Relaxed structures: Ni2Al9

One point defect at a time was put into Ni2Al9: Al vacancy (site 5 of 5); Ni vacancy; Al-on-Ni antisite. The perfect cell has 44 atoms. Its lattice was held, and the atoms relaxed.

Ni2Al9 (P21/c), relaxed in r2SCAN:
{"group": "P2_1/c", "cell": {"a": 6.157, "b": 6.205, "c": 8.614, "beta": 96.91}, "sites": [["Al", "2a", 0, 0, 0], ["Al", "4e", 0.0887, 0.2113, 0.7322], ["Al", "4e", 0.2076, 0.6112, 0.0444], ["Al", "4e", 0.3905, 0.2015, 0.9938], ["Al", "4e", 0.4029, 0.5265, 0.7662], ["Ni", "4e", 0.2659, 0.622, 0.3355]]}

Ni2Al9 (P21/c), relaxed in PBEsol:
{"group": "P2_1/c", "cell": {"a": 6.161, "b": 6.205, "c": 8.651, "beta": 96.94}, "sites": [["Al", "2a", 0, 0, 0], ["Al", "4e", 0.0881, 0.2115, 0.733], ["Al", "4e", 0.2067, 0.611, 0.0453], ["Al", "4e", 0.3911, 0.2019, 0.9938], ["Al", "4e", 0.4031, 0.5255, 0.7666], ["Ni", "4e", 0.266, 0.6224, 0.336]]}

Ni2Al9 (P21/c), relaxed in r2SCAN+rVV10:
{"group": "P2_1/c", "cell": {"a": 6.148, "b": 6.198, "c": 8.596, "beta": 96.89}, "sites": [["Al", "2a", 0, 0, 0], ["Al", "4e", 0.0886, 0.2116, 0.7323], ["Al", "4e", 0.2075, 0.611, 0.0442], ["Al", "4e", 0.3905, 0.2017, 0.9937], ["Al", "4e", 0.4027, 0.5268, 0.766], ["Ni", "4e", 0.2661, 0.6218, 0.3353]]}

A neutral Al vacancy (site 5 of 5) in Ni2Al9 (P21/c), 44-atom cell, relaxed in r2SCAN (doubtful: the result may have an error that comes from the set-up or the analysis):
43
Lattice="-6.1561 6.2047 0.0825 -6.1561 -6.2047 0.0825 5.2338 0 8.4815" pbc="T T T"
Al -2.42 1.249 0.076
Al -9.936 -1.161 0.239
Al -8.594 1.223 0.236
Al -4.916 2.443 0.423
Al -4.93 -3.8 0.469
Ni -1.784 -0.757 1.434
Ni -7.873 -0.787 1.486
Al -2.719 -2.93 2.036
Al -5.801 -1.774 2.066
Al -2.708 3.306 2.052
Al -5.761 4.493 2.071
Al -3.916 0.18 2.316
Al -0.779 1.335 2.293
Al -6.966 1.274 2.396
Ni -4.849 2.348 2.917
Ni -4.858 -3.781 2.951
Al -1.717 -0.67 3.917
Al -7.902 -0.724 3.954
Al -0.506 -3.109 4.23
Al -2.895 -4.378 4.296
Al -4.208 -1.837 4.289
Al -0.433 3.095 4.316
Al -4.214 4.297 4.318
Al -2.871 1.847 4.355
Al 0.853 0.624 4.518
Al -5.372 0.699 4.741
Ni -2.249 -2.345 5.708
Ni -2.234 3.841 5.718
Al -0.113 -1.315 6.228
Al 3.007 -0.17 6.214
Al -3.176 -0.179 6.349
Al -6.267 -1.316 6.365
Al -1.257 -4.404 6.571
Al -4.378 -3.258 6.615
Al -1.267 1.767 6.588
Al -4.36 2.911 6.636
Ni 0.872 0.746 7.095
Ni -5.299 0.757 7.245
Al -2.171 -2.413 8.2
Al -2.172 3.763 8.221
Al 1.497 -1.242 8.47
Al 5.204 -0.002 8.47
Al -0.902 -0.005 8.553

A neutral Al vacancy (site 5 of 5) in Ni2Al9 (P21/c), 44-atom cell, relaxed in PBEsol (doubtful: the result may have an error that comes from the set-up or the analysis):
43
Lattice="-6.1605 6.2054 0.085 -6.1605 -6.2054 0.085 5.2345 0 8.516" pbc="T T T"
Al -2.429 1.251 0.08
Al -8.609 1.224 0.245
Al -9.945 -1.159 0.255
Al -4.93 2.448 0.436
Al -4.939 -3.809 0.485
Ni -1.787 -0.759 1.438
Ni -7.877 -0.789 1.49
Al -2.721 -2.936 2.042
Al -5.809 -1.773 2.082
Al -2.706 3.298 2.06
Al -5.754 4.522 2.101
Al -3.92 0.174 2.33
Al -0.774 1.334 2.296
Al -6.965 1.278 2.398
Ni -4.852 2.35 2.934
Ni -4.862 -3.78 2.971
Al -1.717 -0.669 3.928
Al -7.912 -0.72 3.964
Al -0.51 -3.108 4.243
Al -2.9 -4.387 4.309
Al -4.21 -1.837 4.31
Al -0.437 3.098 4.333
Al -4.212 4.301 4.338
Al -2.879 1.844 4.376
Al 0.848 0.62 4.538
Al -5.386 0.695 4.769
Ni -2.253 -2.346 5.73
Ni -2.238 3.842 5.739
Al 3.012 -0.165 6.241
Al -0.119 -1.318 6.258
Al -6.279 -1.32 6.404
Al -3.18 -0.174 6.377
Al -1.253 -4.406 6.589
Al -4.384 -3.256 6.649
Al -1.263 1.763 6.605
Al -4.367 2.917 6.67
Ni 0.872 0.745 7.127
Ni -5.304 0.757 7.279
Al -2.17 -2.417 8.229
Al -2.169 3.76 8.253
Al 1.496 -1.248 8.506
Al 5.2 -0.002 8.502
Al -0.906 -0.004 8.586

A neutral Al vacancy (site 5 of 5) in Ni2Al9 (P21/c), 44-atom cell, relaxed in r2SCAN+rVV10 (doubtful: the result may have an error that comes from the set-up or the analysis):
43
Lattice="-6.1473 6.1979 0.0806 -6.1473 -6.1979 0.0806 5.2286 0 8.4662" pbc="T T T"
Al -2.419 1.249 0.075
Al -9.923 -1.158 0.24
Al -8.584 1.222 0.235
Al -4.911 2.445 0.42
Al -4.924 -3.795 0.464
Ni -1.782 -0.755 1.431
Ni -7.862 -0.785 1.483
Al -2.714 -2.924 2.032
Al -2.702 3.303 2.048
Al -5.794 -1.772 2.062
Al -5.746 4.502 2.074
Al -3.911 0.181 2.309
Al -0.777 1.335 2.286
Al -6.954 1.276 2.387
Ni -4.848 -3.779 2.941
Ni -4.84 2.348 2.909
Al -7.885 -0.722 3.947
Al -1.714 -0.668 3.91
Al -0.503 -3.104 4.221
Al -2.889 -4.376 4.285
Al -4.201 -1.836 4.278
Al -2.866 1.844 4.345
Al -0.43 3.089 4.308
Al -4.202 4.293 4.308
Al 0.854 0.618 4.504
Al -5.365 0.697 4.729
Ni -2.245 -2.344 5.696
Ni -2.229 3.836 5.707
Al -0.113 -1.316 6.218
Al 3.005 -0.172 6.204
Al -3.17 -0.181 6.338
Al -6.256 -1.318 6.353
Al -1.253 -4.4 6.555
Al -4.37 -3.257 6.598
Al -1.265 1.762 6.573
Al -4.352 2.906 6.62
Ni 0.872 0.744 7.079
Ni -5.289 0.755 7.228
Al -2.166 -2.411 8.185
Al -2.165 3.757 8.207
Al 1.497 -1.242 8.454
Al -0.898 -0.005 8.537
Al 5.197 -0.002 8.453

A neutral Ni vacancy in Ni2Al9 (P21/c), 44-atom cell, relaxed in r2SCAN:
43
Lattice="-6.1561 6.2047 0.0825 -6.1561 -6.2047 0.0825 5.2338 0 8.4815" pbc="T T T"
Al -6.097 0.028 0.101
Al -2.41 1.246 0.07
Al -6.12 6.174 0.119
Al -8.566 1.249 0.167
Al -4.926 -3.804 0.438
Al -4.913 2.412 0.454
Ni -1.811 -0.75 1.424
Ni -7.937 -0.752 1.497
Al -2.711 -2.926 2.027
Al -2.704 3.288 2.038
Al -5.845 -1.803 2.067
Al -5.852 4.4 2.092
Al -3.968 0.184 2.263
Al -0.81 1.329 2.286
Al -10.078 0.162 2.401
Al -6.958 1.325 2.402
Ni -4.838 -3.858 2.911
Ni -4.83 2.358 2.954
Al -1.712 -0.688 3.907
Al -7.865 -0.69 4.01
Al -0.442 -3.095 4.342
Al -4.21 -1.856 4.284
Al -0.429 3.084 4.325
Al -4.209 4.374 4.288
Al -2.891 -4.361 4.375
Al -2.865 1.858 4.372
Al -5.37 0.669 4.709
Al 0.791 0.714 4.651
Ni -2.258 -2.348 5.713
Ni -2.249 3.844 5.717
Al 2.905 -0.184 6.24
Al -0.154 -1.195 6.273
Al -3.118 -0.147 6.306
Al -6.288 -1.324 6.354
Al -1.289 -4.441 6.6
Al -4.397 -3.391 6.604
Al -1.096 1.772 6.584
Al -4.403 2.955 6.597
Ni -5.289 0.751 7.198
Al -2.13 -2.389 8.184
Al -2.161 3.777 8.191
Al 1.476 -1.254 8.443
Al -4.64 -1.251 8.545

A neutral Ni vacancy in Ni2Al9 (P21/c), 44-atom cell, relaxed in PBEsol:
43
Lattice="-6.1605 6.2054 0.085 -6.1605 -6.2054 0.085 5.2345 0 8.516" pbc="T T T"
Al -6.096 0.029 0.105
Al -2.422 1.25 0.069
Al -6.127 6.177 0.12
Al -8.575 1.25 0.172
Al -4.936 -3.801 0.448
Al -4.925 2.416 0.467
Ni -1.814 -0.752 1.424
Ni -7.944 -0.755 1.502
Al -2.718 -2.931 2.032
Al -2.708 3.281 2.045
Al -5.856 -1.803 2.087
Al -5.861 4.405 2.112
Al -3.971 0.178 2.278
Al -0.808 1.328 2.289
Al -10.086 0.156 2.421
Al -6.964 1.329 2.408
Ni -4.844 -3.861 2.93
Ni -4.836 2.356 2.973
Al -1.711 -0.69 3.914
Al -7.865 -0.689 4.023
Al -4.213 -1.853 4.304
Al -0.432 3.083 4.344
Al -4.207 4.374 4.308
Al -2.897 -4.362 4.396
Al -0.443 -3.093 4.36
Al -2.872 1.854 4.392
Al -5.385 0.67 4.739
Al 0.786 0.71 4.681
Ni -2.261 -2.345 5.732
Ni -2.251 3.845 5.738
Al -0.16 -1.201 6.309
Al 2.914 -0.179 6.266
Al -3.13 -0.143 6.33
Al -6.298 -1.321 6.386
Al -1.283 -4.438 6.621
Al -4.4 -3.381 6.639
Al -1.093 1.766 6.608
Al -4.406 2.956 6.629
Ni -5.295 0.753 7.238
Al -2.128 -2.387 8.211
Al -2.156 3.774 8.219
Al 1.481 -1.254 8.475
Al -4.646 -1.254 8.585

A neutral Ni vacancy in Ni2Al9 (P21/c), 44-atom cell, relaxed in r2SCAN+rVV10:
43
Lattice="-6.1473 6.1979 0.0806 -6.1473 -6.1979 0.0806 5.2286 0 8.4662" pbc="T T T"
Al -6.088 0.027 0.096
Al -2.408 1.246 0.07
Al -6.113 6.168 0.115
Al -8.553 1.249 0.165
Al -4.919 -3.8 0.435
Al -4.906 2.409 0.451
Ni -1.808 -0.748 1.421
Ni -7.925 -0.75 1.494
Al -2.704 -2.921 2.025
Al -2.698 3.286 2.037
Al -5.834 -1.798 2.062
Al -5.843 4.398 2.086
Al -3.961 0.187 2.257
Al -0.805 1.328 2.279
Al -10.063 0.164 2.392
Al -6.945 1.324 2.392
Ni -4.829 -3.851 2.903
Ni -4.821 2.357 2.946
Al -1.707 -0.685 3.901
Al -7.853 -0.687 4.003
Al -0.444 -3.092 4.329
Al -4.203 -1.853 4.276
Al -0.43 3.082 4.312
Al -4.204 4.371 4.28
Al -2.886 -4.357 4.365
Al -2.861 1.855 4.364
Al 0.789 0.714 4.642
Al -5.363 0.667 4.698
Ni -2.255 -2.348 5.702
Ni -2.246 3.84 5.706
Al 2.901 -0.184 6.231
Al -6.276 -1.326 6.34
Al -0.151 -1.197 6.26
Al -3.111 -0.149 6.295
Al -1.283 -4.438 6.584
Al -4.39 -3.392 6.588
Al -1.092 1.77 6.569
Al -4.396 2.949 6.582
Ni -5.277 0.748 7.182
Al -2.125 -2.389 8.169
Al -2.155 3.772 8.176
Al 1.476 -1.253 8.428
Al -4.632 -1.251 8.528

A neutral Al-on-Ni antisite in Ni2Al9 (P21/c), 44-atom cell, relaxed in r2SCAN:
44
Lattice="-6.1561 6.2047 0.0825 -6.1561 -6.2047 0.0825 5.2338 0 8.4815" pbc="T T T"
Al -6.144 -6.173 0.121
Al -6.102 -0.019 0.144
Al -2.372 1.327 0.085
Al -8.567 1.248 0.192
Al -4.923 -3.787 0.463
Al -4.994 2.463 0.493
Ni -1.821 -0.727 1.392
Ni -7.932 -0.774 1.522
Al -2.757 3.292 2.011
Al -2.688 -2.95 2.063
Al -5.881 -1.861 2.121
Al -5.822 4.504 2.136
Al -3.983 0.189 2.241
Al -0.856 1.395 2.304
Al -9.964 0.194 2.406
Al -6.967 1.29 2.397
Ni -4.834 -3.886 2.941
Ni -4.853 2.361 2.947
Al -1.745 -0.687 3.86
Al -7.791 -0.78 3.986
Al -0.525 -3.112 4.216
Al -4.216 -1.823 4.215
Al 0.74 0.38 4.312
Al -2.843 1.83 4.318
Al -4.157 4.271 4.305
Al -2.974 -4.4 4.468
Al -0.262 2.907 4.578
Al -5.385 0.705 4.711
Ni -2.245 -2.327 5.649
Ni -2.211 3.814 5.695
Al -0.163 -1.417 6.279
Al -3.234 -0.198 6.27
Al 3.183 -0.249 6.253
Al -6.318 -1.236 6.353
Al -1.237 -4.363 6.59
Al -4.337 2.933 6.641
Al -4.279 -2.975 6.674
Al -1.52 1.781 6.715
Al 0.907 0.894 6.848
Ni -5.295 0.787 7.23
Al -2.113 -2.37 8.204
Al -2.133 3.829 8.243
Al 1.496 -1.283 8.464
Al -4.682 -1.202 8.605

A neutral Al-on-Ni antisite in Ni2Al9 (P21/c), 44-atom cell, relaxed in PBEsol:
44
Lattice="-6.1605 6.2054 0.085 -6.1605 -6.2054 0.085 5.2345 0 8.516" pbc="T T T"
Al -6.14 -6.177 0.134
Al -2.368 1.332 0.09
Al -6.102 -0.019 0.156
Al -8.572 1.25 0.191
Al -4.93 -3.786 0.474
Al -4.999 2.465 0.509
Ni -1.822 -0.731 1.395
Ni -7.941 -0.773 1.531
Al -2.756 3.288 2.025
Al -2.69 -2.954 2.064
Al -5.893 -1.863 2.14
Al -5.837 4.493 2.151
Al -3.987 0.18 2.257
Al -0.855 1.394 2.312
Al -9.985 0.182 2.421
Al -6.97 1.294 2.407
Ni -4.838 -3.888 2.955
Ni -4.855 2.357 2.971
Al -1.741 -0.687 3.869
Al -7.794 -0.779 4.001
Al -0.522 -3.116 4.243
Al -4.214 -1.82 4.228
Al 0.731 0.392 4.344
Al -2.849 1.826 4.337
Al -4.162 4.278 4.323
Al -2.976 -4.4 4.482
Al -0.273 2.924 4.58
Al -5.398 0.7 4.745
Ni -2.25 -2.326 5.666
Ni -2.221 3.816 5.716
Al -0.178 -1.403 6.311
Al -3.235 -0.192 6.293
Al 3.183 -0.241 6.267
Al -6.334 -1.244 6.399
Al -1.239 -4.365 6.618
Al -4.286 -2.974 6.693
Al -1.512 1.775 6.728
Al -4.354 2.942 6.668
Al 0.914 0.896 6.889
Ni -5.301 0.787 7.267
Al -2.114 -2.366 8.231
Al -2.13 3.828 8.269
Al 1.498 -1.289 8.5
Al -4.679 -1.21 8.641

A neutral Al-on-Ni antisite in Ni2Al9 (P21/c), 44-atom cell, relaxed in r2SCAN+rVV10:
44
Lattice="-6.1473 6.1979 0.0806 -6.1473 -6.1979 0.0806 5.2286 0 8.4662" pbc="T T T"
Al -6.137 -6.166 0.117
Al -6.094 -0.019 0.139
Al -2.37 1.327 0.085
Al -8.555 1.248 0.188
Al -4.917 -3.783 0.459
Al -4.986 2.461 0.49
Ni -1.819 -0.726 1.39
Ni -7.92 -0.771 1.516
Al -2.75 3.291 2.01
Al -2.681 -2.945 2.061
Al -5.871 -1.856 2.116
Al -5.812 4.502 2.131
Al -3.978 0.191 2.234
Al -0.853 1.395 2.296
Al -9.949 0.196 2.399
Al -6.953 1.289 2.387
Ni -4.825 -3.88 2.933
Ni -4.844 2.36 2.941
Al -1.743 -0.685 3.854
Al -7.779 -0.776 3.977
Al -0.526 -3.11 4.204
Al -4.21 -1.82 4.207
Al 0.735 0.381 4.304
Al -2.838 1.828 4.309
Al -4.152 4.269 4.297
Al -2.972 -4.398 4.462
Al -0.264 2.906 4.563
Al -5.377 0.704 4.7
Ni -2.241 -2.326 5.637
Ni -2.207 3.809 5.683
Al 3.182 -0.251 6.248
Al -0.161 -1.417 6.266
Al -6.307 -1.237 6.339
Al -3.225 -0.2 6.26
Al -1.231 -4.36 6.574
Al -4.33 2.926 6.626
Al -4.273 -2.975 6.66
Al -1.512 1.778 6.696
Al 0.91 0.89 6.835
Ni -5.284 0.784 7.214
Al -2.108 -2.369 8.188
Al -2.126 3.821 8.228
Al 1.496 -1.284 8.448
Al -4.673 -1.202 8.588
